Relaxed structures from a DFT study of these cases:
- an O vacancy with added 2 H near the interface of amorphous HfO2 on amorphous InGaZn4O7
- an O vacancy near the interface of amorphous HfO2 on amorphous InGaZn4O7

They can include metastable forms and reference structures, such as a clean host or a free molecule. Learned potentials proposed many of the starting structures, and made any amorphous part.

A periodic cell (Ga11H2Hf40In11O156Zn44, charge +2), relaxed in r2SCAN:
264
Lattice="11 0 0 0 11 0 0 0 26.5684" pbc="T T T"
O 4.365 8.571 0.191
O 10.938 7.09 0.545
O 2.881 6.452 0.728
In 1.446 2.492 0.82
O 6.763 8.941 0.92
O 9.705 9.472 0.856
Zn 0.164 10.739 1.031
Zn 7.311 7.073 1.079
O 6.156 5.517 1.328
Zn 5.92 1.74 1.397
Zn 2.813 8.354 1.444
O 1.192 4.441 1.472
In 7.985 10.486 1.582
O 5.137 10.938 1.552
O 1.812 9.928 1.674
O 10.853 1.536 1.997
Zn 4.421 5.99 1.968
Zn 10.144 7.927 2.134
Zn 3.315 0.042 2.191
O 7.806 1.396 2.359
O 2.599 1.871 2.48
Zn 5.504 9.101 2.483
O 5.409 3.191 2.565
O 8.892 4.092 2.648
Zn 6.925 4.322 2.679
Ga 9.31 2.333 2.762
O 8.426 7.212 2.754
Zn 1.566 5.513 2.932
O 4.217 7.745 2.919
O 3.378 5.335 3.618
O 0.125 6.565 3.595
O 7.039 9.9 3.575
Zn 0.997 1.704 3.652
In 3.799 3.114 3.764
O 10.197 9.216 3.925
In 9.053 5.665 4.079
O 3.982 10.604 4.065
Zn 8.168 8.568 4.323
Zn 5.828 0.181 4.4
O 10.037 1.904 4.497
O 7.098 4.871 4.609
Ga 3.634 7.001 4.621
Ga 0.365 8.012 4.72
O 2.19 8.327 4.692
Zn 10.177 10.959 4.799
O 2.014 3.062 4.937
O 5.156 1.997 5.045
O 1.259 0.269 5.215
Ga 2.738 10.038 5.211
Zn 6.471 3.316 5.459
O 8.284 7.182 5.643
O 10.079 4.942 5.794
O 5.033 7.348 5.763
Zn 1.026 4.7 5.857
Zn 9.603 3.035 6.124
Zn 6.531 6.126 6.083
O 2.434 6.02 6.216
Ga 1.585 1.802 6.305
O 9.185 10.571 6.387
O 6.107 10.78 6.411
O 0.104 7.871 6.534
Zn 4.824 1.284 6.806
O 7.818 2.424 6.772
O 5.377 4.435 6.844
Zn 5.339 8.948 6.837
O 3.278 9.476 6.94
Ga 7.748 0.503 7.014
O 0.437 3.034 7.015
O 2.946 1.177 7.349
Zn 3.639 4.971 7.278
In 9.454 6.579 7.306
Zn 2.009 7.767 7.264
Zn 10.35 9.5 7.489
H 0.077 0.683 7.761
O 7.61 5.572 7.949
In 6.621 3.695 8.432
Ga 2.643 10.565 8.447
O 5.26 2.059 8.544
O 6.14 8.325 8.495
O 1.124 9.444 8.573
Zn 0.653 3.975 8.746
O 10.697 5.634 8.698
O 7.642 0.299 8.815
O 9.343 8.383 8.792
O 2.658 4.221 8.868
O 2.988 7.227 9.015
Zn 3.342 2.4 9.219
Ga 0.215 1.072 9.283
H 2.192 7.479 9.532
In 6.814 6.559 9.626
O 4.129 10.324 9.639
Zn 5.747 0.582 9.688
O 2.022 0.901 9.769
O 10.682 2.715 9.835
Zn 4.62 8.439 9.846
In 7.738 9.418 9.888
O 5.367 5.024 9.997
O 10.083 0.06 10.326
O 7.392 3.22 10.428
Ga 10.367 6.055 10.438
In 10.94 9.127 10.369
Zn 8.293 1.436 10.459
In 3.358 5.537 10.468
O 0.722 7.258 10.833
O 8.521 6.201 10.871
O 6.339 8.116 11.006
O 4.071 2.225 11.053
O 6.93 0.089 11.162
Zn 5.617 3.429 11.382
In 3.311 0.109 11.548
O 9.072 8.977 11.547
Zn 8.525 4.36 11.636
O 3.826 7.367 11.564
O 10.546 4.684 11.696
Zn 10.807 2.706 11.766
O 1.558 9.916 11.877
Zn 2.099 8.075 12.132
O 2.441 4.766 12.174
O 9.114 1.712 12.32
Zn 9.469 10.771 12.271
Zn 2.761 2.763 12.437
Zn 8.308 7.476 12.537
O 4.737 9.859 12.594
Ga 5.221 8.066 12.658
O 1.04 1.911 12.978
Zn 6.41 10.868 13.001
Zn 0.601 5.508 13.123
O 5.165 4.062 13.185
O 6.575 7.041 13.435
O 3.718 1.026 13.455
O 8.229 4.175 13.545
O 1.452 7.194 13.69
Zn 1.052 10.942 13.719
O 6.575 1.689 13.84
Zn 3.529 5.032 13.829
Ga 8.306 2.353 13.909
O 9.584 6.716 13.862
O 10.234 10.041 13.888
Zn 6.527 5.121 13.974
Zn 10.764 8.182 14.308
O 7.185 9.604 14.279
O 2.943 3.219 14.447
O 10.947 4.328 14.637
O 4.522 8.178 14.607
Zn 4.077 10.319 14.582
Hf 4.823 2.26 14.722
O 2.204 9.764 14.858
Hf 1.111 2.726 15.024
O 9.361 1.566 15.198
Hf 9.29 5.314 15.345
Hf 2.58 7.755 15.399
Hf 8.763 10.343 15.387
O 3.056 5.792 15.518
Hf 6.538 7.858 15.538
O 0.997 0.878 15.607
O 7.279 5.914 15.628
O 4.765 0.693 16.012
O 5.075 3.805 16.053
O 0.646 7.921 16.107
O 8.483 8.358 16.117
O 8.208 3.776 16.206
O 7.551 0.481 16.543
O 10.276 9.998 16.624
O 1.809 3.34 16.836
Hf 1.334 10.3 16.882
O 5.378 6.587 17.005
O 5.857 9.122 16.977
O 9.82 6.033 17.14
Hf 8.745 2.095 17.225
Hf 3.361 4.66 17.209
O 2.919 8.784 17.157
Hf 6.6 4.717 17.377
Hf 10.13 8.033 17.476
Hf 5.852 0.078 17.669
O 1.954 0.719 18.091
O 10.236 3.518 18.075
Hf 4.476 7.926 18.19
O 10.153 1.026 18.299
O 7.235 2.86 18.317
O 2.987 6.264 18.392
Hf 0.894 2.312 18.532
O 4.89 4.273 18.524
O 0.385 9.365 18.626
O 7.671 5.81 18.742
O 8.769 8.648 18.925
O 7.477 0.267 19.012
O 4.737 9.878 18.963
O 5.09 1.488 19.213
O 2.314 3.818 19.225
Hf 9.551 5.114 19.199
O 0.269 6.825 19.329
Hf 9.341 10.601 19.564
O 5.611 7.412 19.845
Hf 4.181 3.222 20.108
Hf 1.813 5.664 20.142
Hf 7.187 1.971 20.313
Hf 7.645 7.683 20.303
O 8.628 3.619 20.384
Hf 1.055 8.763 20.391
O 0.609 1.992 20.524
O 2.379 10.306 20.551
Hf 4.341 10.955 20.558
O 2.699 7.55 20.723
O 10.92 4.662 20.758
O 8.959 1.101 20.853
O 8.949 6.386 20.953
O 10.852 10.321 21.046
O 5.89 3.396 21.122
O 3.318 1.658 21.178
O 3.564 4.981 21.226
O 8.322 9.498 21.288
O 6.143 0.502 21.441
Hf 9.983 2.723 21.577
Hf 4.671 7.342 21.69
Hf 1.567 0.707 21.83
O 4.681 9.419 21.892
O 10.935 7.95 22.07
O 6.685 7.963 22.176
O 1.383 5.888 22.354
Hf 10.186 5.874 22.491
O 7.846 2.501 22.691
O 5.736 5.855 22.675
Hf 6.549 10.017 22.727
Hf 9.851 9.835 22.835
O 10.821 1.111 22.949
O 1.708 3.206 22.944
Hf 6.528 4.032 22.987
O 1.634 9.687 22.978
O 10.28 3.906 23.219
Hf 2.934 4.625 23.164
O 3.568 7.254 23.4
Hf 1.539 7.685 23.443
O 8.257 5.445 23.46
O 4.608 3.436 23.639
O 8.251 10.833 23.588
O 2.365 0.96 23.769
O 8.829 8.207 23.77
Hf 7.081 7.042 24.098
O 5.697 0.549 24.247
Hf 0.509 2.429 24.476
O 10.966 6.677 24.497
O 6.02 8.851 24.531
Hf 7.739 1.472 24.66
O 10.767 9.639 24.718
Hf 4.045 1.839 24.856
Zn 9.103 4.098 24.905
O 2.474 5.624 24.9
O 7.152 3.535 24.992
Hf 1.821 10.398 24.96
O 9.524 2.043 25.121
O 5.573 6.087 25.288
O 2.13 8.385 25.287
Hf 3.884 7.125 25.498
O 2.366 2.882 25.567
Hf 9.836 8.067 25.623
O 10.947 4.057 25.743
O 3.629 10.977 25.783
O 8.175 6.972 25.909
O 0.815 0.829 26.049
Hf 5.528 10.145 26.075
Zn 5.868 4.36 26.269
O 7.223 0.396 26.358
O 5.063 2.571 26.395
Hf 1.035 5.608 26.352

A periodic cell (Ga11H2Hf40In11O156Zn44, charge +2), relaxed in r2SCAN:
264
Lattice="11 0 0 0 11 0 0 0 26.5684" pbc="T T T"
O 4.384 8.61 0.138
O 10.956 7.091 0.53
O 2.941 6.475 0.653
In 1.474 2.474 0.855
O 6.79 8.966 0.877
O 9.725 9.472 0.863
Zn 7.301 7.085 1.05
Zn 0.176 10.75 1.052
O 6.151 5.529 1.313
Zn 5.894 1.77 1.403
Zn 2.814 8.365 1.367
O 1.314 4.446 1.482
In 8.007 10.512 1.54
O 5.134 10.962 1.544
O 1.815 9.919 1.673
Zn 4.395 5.997 1.927
O 10.852 1.548 2.027
Zn 10.157 7.894 2.121
Zn 3.312 0.025 2.218
O 7.781 1.411 2.332
Zn 5.542 9.149 2.424
O 2.596 1.825 2.527
O 5.397 3.2 2.602
O 8.884 4.095 2.646
Ga 9.29 2.333 2.746
Zn 6.911 4.341 2.665
O 8.42 7.201 2.732
O 4.25 7.819 2.825
Zn 1.492 5.167 3.211
O 3.454 5.437 3.632
O 0.108 6.49 3.623
O 7.059 9.932 3.561
Zn 0.952 1.839 3.732
In 3.731 3.188 3.74
O 10.193 9.171 3.927
In 9.04 5.662 4.079
O 3.984 10.556 4.088
Zn 8.135 8.535 4.271
Zn 5.808 0.206 4.365
O 9.95 1.863 4.502
O 1.727 3.511 4.484
Ga 3.714 7.115 4.49
O 7.085 4.857 4.608
Ga 0.366 7.952 4.709
O 2.191 8.305 4.706
Zn 10.107 10.919 4.735
O 5.035 2.011 5.035
O 1.227 0.262 5.219
Ga 2.724 10.026 5.225
Zn 6.383 3.312 5.417
O 8.245 7.19 5.636
O 5.04 7.378 5.723
O 9.998 4.932 5.837
Zn 0.967 4.701 5.896
Zn 9.527 3.042 6.074
Zn 6.506 6.113 6.063
O 2.314 5.996 6.423
O 6.111 10.81 6.379
O 0.059 7.848 6.521
O 9.264 10.684 6.457
Ga 1.215 1.419 6.674
Zn 4.744 1.266 6.778
O 7.756 2.434 6.759
O 5.338 4.435 6.826
Zn 5.407 8.971 6.757
O 0.426 3.012 6.942
O 3.288 9.434 6.948
Ga 7.737 0.526 7.025
Zn 3.608 4.938 7.289
In 9.415 6.535 7.297
Zn 1.978 7.748 7.283
O 2.876 1.112 7.385
Zn 10.291 9.423 7.468
H 0.21 0.65 7.837
O 7.569 5.544 7.938
In 6.586 3.66 8.398
O 6.267 8.342 8.412
O 5.224 2.027 8.504
Ga 2.669 10.49 8.471
O 1.136 9.376 8.569
Zn 0.648 3.94 8.718
O 10.63 5.56 8.705
O 7.63 0.301 8.825
O 9.342 8.333 8.8
O 2.633 4.164 8.892
Zn 3.346 2.369 9.244
O 3.123 7.261 9.215
Ga 0.27 1.015 9.484
In 6.781 6.493 9.623
H 2.303 7.574 9.646
Zn 4.698 8.469 9.647
O 4.151 10.308 9.629
Zn 5.719 0.619 9.729
O 2.056 0.826 9.832
O 10.707 2.674 9.844
In 7.701 9.379 9.851
O 5.327 4.962 9.967
O 10.07 10.952 10.307
O 7.366 3.186 10.403
Ga 10.319 5.979 10.442
In 10.917 9.017 10.373
Zn 8.24 1.402 10.473
In 3.327 5.457 10.517
O 8.47 6.177 10.881
O 0.689 7.16 10.865
O 6.112 8.006 10.937
O 4.123 2.117 11.046
O 6.9 0.01 11.161
Zn 5.61 3.395 11.382
O 8.988 8.919 11.524
In 3.301 0.008 11.577
Zn 8.444 4.332 11.65
O 10.447 4.63 11.716
Zn 10.784 2.703 11.814
O 1.56 9.777 11.828
O 2.282 4.574 12.09
O 3.732 6.887 12.111
Zn 2.085 7.965 12.198
O 9.093 1.654 12.297
Zn 9.396 10.7 12.267
Zn 2.771 2.663 12.428
Zn 8.306 7.43 12.578
O 4.694 9.744 12.566
Ga 5.159 7.955 12.682
O 1.028 1.817 12.958
Zn 6.346 10.801 13.004
Zn 0.532 5.461 13.132
O 5.135 4.048 13.15
O 6.575 7.025 13.448
O 3.715 0.951 13.46
O 8.176 4.126 13.552
Zn 3.476 5.126 13.635
Zn 1.01 10.898 13.733
O 6.541 1.649 13.797
O 1.372 7.128 13.753
Ga 8.275 2.302 13.899
O 9.572 6.666 13.873
O 10.206 9.99 13.866
Zn 6.477 5.09 14.004
O 7.178 9.589 14.28
O 2.954 3.211 14.403
Zn 10.736 8.143 14.364
O 10.911 4.254 14.629
Zn 4.061 10.275 14.63
Hf 4.81 2.254 14.706
O 4.529 8.214 14.689
O 2.166 9.713 14.833
Hf 1.138 2.702 15.004
O 9.332 1.521 15.183
Hf 9.271 5.266 15.358
O 3.09 5.766 15.433
Hf 2.568 7.72 15.423
Hf 8.75 10.325 15.39
O 1.002 0.86 15.602
O 7.269 5.892 15.633
Hf 6.526 7.845 15.559
O 4.75 0.691 16.015
O 5.104 3.788 16.028
O 8.481 8.338 16.116
O 8.191 3.742 16.205
O 0.652 7.896 16.155
O 7.529 0.467 16.535
O 10.28 9.975 16.607
O 1.819 3.332 16.81
Hf 1.327 10.289 16.889
O 5.366 6.583 17.006
O 5.874 9.113 17.012
Hf 3.373 4.658 17.136
O 9.808 6.015 17.132
Hf 8.726 2.068 17.234
O 2.916 8.806 17.155
Hf 6.598 4.714 17.386
Hf 10.125 8.017 17.493
Hf 5.84 0.08 17.674
O 1.949 0.718 18.088
O 10.229 3.508 18.07
Hf 4.464 7.932 18.194
O 10.157 1.016 18.283
O 7.239 2.878 18.332
O 2.958 6.257 18.307
Hf 0.894 2.317 18.522
O 4.875 4.277 18.493
O 0.367 9.379 18.639
O 7.671 5.822 18.738
O 8.756 8.671 18.916
O 7.489 0.305 18.998
O 4.721 9.888 18.967
O 5.083 1.499 19.205
O 2.303 3.821 19.209
Hf 9.55 5.112 19.193
O 0.249 6.828 19.294
Hf 9.345 10.611 19.569
O 5.618 7.417 19.827
Hf 4.172 3.237 20.087
Hf 1.816 5.68 20.09
Hf 7.19 1.992 20.323
Hf 7.647 7.69 20.287
O 8.629 3.64 20.392
Hf 1.068 8.789 20.393
O 0.611 2.007 20.517
O 2.734 7.572 20.616
O 2.38 10.329 20.557
Hf 4.34 10.979 20.557
O 10.929 4.673 20.744
O 8.967 1.123 20.849
O 8.96 6.403 20.936
O 10.858 10.35 21.048
O 5.88 3.42 21.108
O 3.316 1.682 21.177
O 3.558 5.006 21.187
O 8.325 9.518 21.282
O 6.147 0.519 21.432
Hf 9.992 2.742 21.576
Hf 4.671 7.37 21.665
Hf 1.567 0.731 21.834
O 4.689 9.439 21.882
O 10.936 7.981 22.058
O 6.69 7.976 22.154
O 1.389 5.938 22.309
Hf 10.197 5.891 22.469
O 7.833 2.521 22.674
O 5.718 5.879 22.656
Hf 6.567 10.029 22.707
Hf 9.858 9.864 22.835
O 10.825 1.143 22.953
O 1.71 3.249 22.959
Hf 6.523 4.062 22.971
O 1.631 9.712 22.978
Hf 2.937 4.672 23.134
O 10.281 3.934 23.216
O 8.251 5.471 23.432
O 3.548 7.286 23.359
Hf 1.518 7.705 23.457
O 4.603 3.475 23.635
O 8.255 10.867 23.571
O 2.362 0.994 23.77
O 8.819 8.248 23.77
Hf 7.09 7.063 24.08
O 5.694 0.584 24.24
Hf 0.512 2.469 24.492
O 10.947 6.7 24.467
O 6.02 8.877 24.502
Hf 7.741 1.506 24.642
O 10.77 9.653 24.715
Hf 4.039 1.879 24.851
Zn 9.111 4.14 24.906
O 2.454 5.669 24.86
O 7.157 3.567 24.974
Hf 1.822 10.428 24.959
O 9.524 2.079 25.117
O 5.587 6.111 25.266
O 2.134 8.419 25.286
Hf 3.903 7.161 25.452
O 2.363 2.904 25.591
Hf 9.843 8.072 25.614
O 3.629 0.015 25.776
O 10.951 4.095 25.754
O 8.185 6.971 25.893
Hf 5.532 10.184 26.04
O 0.812 0.847 26.062
Zn 5.875 4.386 26.25
O 7.235 0.417 26.332
O 5.065 2.602 26.395
Hf 1.087 5.606 26.398

A periodic cell (Ga11H2Hf40In11O156Zn44, charge +2), relaxed in r2SCAN:
264
Lattice="11 0 0 0 11 0 0 0 26.5684" pbc="T T T"
O 4.365 8.557 0.207
O 10.928 7.119 0.603
In 1.453 2.495 0.82
O 2.834 6.457 0.828
O 9.691 9.519 0.836
O 6.78 8.919 0.936
Zn 0.173 10.754 1.016
Zn 7.383 7.063 1.12
O 6.223 5.51 1.331
Zn 5.891 1.767 1.415
O 1.121 4.434 1.442
Zn 2.843 8.384 1.498
In 7.96 10.506 1.578
O 5.161 10.941 1.559
O 1.835 9.966 1.659
O 10.851 1.536 1.98
Zn 4.507 6 1.98
Zn 10.124 8.038 2.13
Zn 3.333 0.078 2.198
O 7.787 1.409 2.367
O 2.596 1.915 2.519
Zn 5.537 9.093 2.505
O 5.399 3.233 2.562
O 8.919 4.079 2.689
Zn 6.95 4.319 2.714
Zn 1.722 5.622 2.722
Ga 9.312 2.316 2.769
O 8.519 7.17 2.804
O 4.263 7.733 2.929
Zn 0.98 1.724 3.645
O 3.445 5.32 3.601
O 7.08 9.876 3.587
In 3.793 3.157 3.8
O 0.334 6.286 3.926
O 10.302 9.104 3.908
O 4.01 10.62 4.048
In 9.143 5.602 4.15
Zn 5.852 0.19 4.373
Zn 8.215 8.554 4.374
O 10.054 1.851 4.487
O 7.152 4.887 4.636
Ga 3.682 6.989 4.648
O 2.241 8.344 4.591
Ga 0.456 7.942 4.781
Zn 10.236 10.897 4.755
O 5.17 2.031 5.016
O 1.928 3.122 5.019
O 1.28 0.254 5.147
Ga 2.757 10.032 5.175
Zn 6.472 3.352 5.483
Zn 1.091 4.949 5.504
O 8.438 7.133 5.663
O 5.142 7.378 5.714
O 10.182 4.78 5.926
O 2.547 6.092 6.118
Zn 6.59 6.121 6.127
Zn 9.649 2.901 6.176
O 9.001 10.454 6.158
Ga 1.604 1.768 6.273
O 6.059 10.789 6.383
O 0.199 7.927 6.617
O 7.802 2.396 6.745
Zn 4.849 1.335 6.776
Zn 5.404 8.947 6.806
O 5.38 4.476 6.87
O 3.253 9.46 6.915
Ga 7.708 0.489 6.95
O 2.996 1.141 7.261
O 0.232 2.315 7.338
Zn 2.14 7.685 7.326
In 9.532 6.514 7.358
Zn 10.143 9.488 7.377
Zn 3.737 5.273 7.476
H 0.139 10.812 7.872
O 7.647 5.555 7.961
In 6.603 3.688 8.441
O 6.303 8.342 8.425
Ga 2.777 10.565 8.423
O 5.254 2.048 8.538
Zn 0.586 3.845 8.684
O 10.737 5.559 8.745
O 3.44 6.953 8.743
O 7.705 0.282 8.755
O 2.562 4.17 8.834
O 9.404 8.373 8.784
O 1.605 9.058 8.995
Ga 0.16 1.03 9.101
Zn 3.319 2.406 9.18
H 2.144 8.404 9.476
O 1.97 0.848 9.6
In 6.793 6.504 9.631
O 4.211 10.294 9.627
Zn 5.785 0.604 9.684
Zn 4.637 8.339 9.677
O 10.543 2.606 9.816
In 7.7 9.396 9.844
O 5.338 4.968 10.014
O 10.117 0.009 10.287
Zn 8.365 1.435 10.39
O 7.371 3.178 10.418
In 3.272 5.587 10.401
In 10.861 9.066 10.386
Ga 10.354 5.97 10.478
O 8.503 6.151 10.877
O 6.264 8.075 10.941
O 4.021 2.153 11.018
O 0.597 7.224 10.975
O 6.966 0.079 11.122
Zn 5.563 3.412 11.358
In 3.335 0.061 11.54
O 3.748 7.392 11.524
O 8.986 8.958 11.527
Zn 8.5 4.295 11.634
Zn 10.804 2.616 11.73
O 10.528 4.591 11.71
O 1.565 9.93 11.902
O 2.441 4.754 12.144
Zn 2.049 8.072 12.154
Zn 9.425 10.742 12.244
O 9.097 1.671 12.311
Zn 2.747 2.747 12.418
Zn 8.289 7.439 12.535
Ga 5.178 8.038 12.595
O 4.757 9.845 12.594
O 1.036 1.89 12.972
Zn 6.427 10.845 12.964
Zn 0.606 5.471 13.104
O 5.152 4.018 13.18
O 3.717 1.006 13.448
O 6.534 7.019 13.394
O 8.214 4.146 13.548
O 1.441 7.16 13.714
Zn 1.046 10.915 13.705
O 6.567 1.652 13.833
Zn 3.514 5.013 13.809
Ga 8.295 2.323 13.894
O 9.559 6.697 13.859
O 10.217 10.011 13.859
Zn 6.51 5.099 13.952
Zn 10.753 8.153 14.304
O 7.177 9.578 14.261
O 2.931 3.202 14.432
O 10.943 4.315 14.641
O 4.502 8.155 14.595
Zn 4.076 10.297 14.574
Hf 4.814 2.237 14.707
O 2.202 9.744 14.868
Hf 1.102 2.705 15.013
O 9.35 1.551 15.191
Hf 9.28 5.292 15.338
Hf 2.575 7.733 15.404
Hf 8.749 10.33 15.363
O 3.055 5.768 15.514
Hf 6.514 7.843 15.507
O 0.984 0.855 15.595
O 7.261 5.9 15.603
O 4.756 0.675 16.009
O 5.065 3.783 16.051
O 0.634 7.928 16.113
O 8.464 8.347 16.105
O 8.199 3.766 16.213
O 7.539 0.462 16.53
O 10.253 9.995 16.609
O 1.809 3.313 16.83
Hf 1.315 10.276 16.868
O 5.37 6.563 17.003
O 5.839 9.1 16.956
O 9.811 6.025 17.136
Hf 8.735 2.073 17.217
Hf 3.358 4.634 17.201
O 2.904 8.754 17.172
Hf 6.588 4.7 17.367
Hf 10.094 8.031 17.453
Hf 5.845 0.055 17.657
O 1.94 0.692 18.082
O 10.235 3.503 18.067
Hf 4.473 7.902 18.187
O 10.143 1.015 18.298
O 7.226 2.837 18.312
O 2.984 6.236 18.398
Hf 0.892 2.291 18.524
O 4.885 4.248 18.524
O 0.337 9.363 18.626
O 7.664 5.787 18.74
O 8.744 8.628 18.921
O 7.477 0.248 19
O 4.75 9.848 18.964
O 5.082 1.464 19.212
O 2.31 3.793 19.227
Hf 9.543 5.091 19.19
O 0.286 6.824 19.355
Hf 9.342 10.578 19.554
O 5.598 7.384 19.856
Hf 4.174 3.199 20.107
Hf 1.82 5.644 20.143
Hf 7.183 1.946 20.301
Hf 7.634 7.659 20.303
O 8.627 3.595 20.373
Hf 1.038 8.729 20.375
O 0.609 1.969 20.522
O 2.375 10.274 20.535
Hf 4.337 10.929 20.552
O 2.691 7.529 20.743
O 10.919 4.647 20.753
O 8.954 1.074 20.851
O 8.948 6.365 20.945
O 10.852 10.297 21.047
O 5.888 3.376 21.117
O 3.312 1.629 21.176
O 3.561 4.963 21.236
O 8.319 9.474 21.289
O 6.14 0.477 21.434
Hf 9.979 2.697 21.566
Hf 4.663 7.328 21.701
Hf 1.567 0.672 21.819
O 4.672 9.399 21.903
O 10.922 7.938 22.083
O 6.681 7.943 22.183
O 1.373 5.877 22.379
Hf 10.189 5.85 22.473
O 7.847 2.487 22.688
O 5.727 5.841 22.697
Hf 6.547 9.999 22.727
Hf 9.839 9.827 22.829
O 10.825 1.094 22.944
O 1.721 3.217 22.965
Hf 6.526 4.017 22.976
O 1.659 9.675 22.978
O 10.275 3.886 23.201
Hf 2.946 4.634 23.184
O 3.555 7.206 23.422
Hf 1.532 7.688 23.444
O 8.26 5.444 23.456
O 4.611 3.425 23.638
O 8.246 10.828 23.579
O 2.368 0.949 23.762
O 8.813 8.216 23.794
Hf 7.075 7.028 24.114
O 5.693 0.536 24.244
Hf 0.512 2.417 24.466
O 10.966 6.679 24.531
O 6.018 8.84 24.537
Hf 7.737 1.464 24.652
O 10.781 9.625 24.704
Hf 4.048 1.83 24.85
Zn 9.095 4.086 24.884
O 7.149 3.529 24.982
O 2.484 5.588 24.966
Hf 1.831 10.392 24.96
O 9.523 2.031 25.114
O 5.559 6.088 25.313
O 2.132 8.372 25.293
Hf 3.86 7.106 25.53
O 2.368 2.857 25.571
Hf 9.829 8.077 25.628
O 10.932 4.059 25.712
O 3.637 10.966 25.786
O 8.185 6.956 25.919
O 0.818 0.825 26.037
Hf 5.53 10.131 26.076
O 7.224 0.378 26.343
Zn 5.884 4.356 26.275
Hf 0.98 5.617 26.337
O 5.065 2.57 26.391
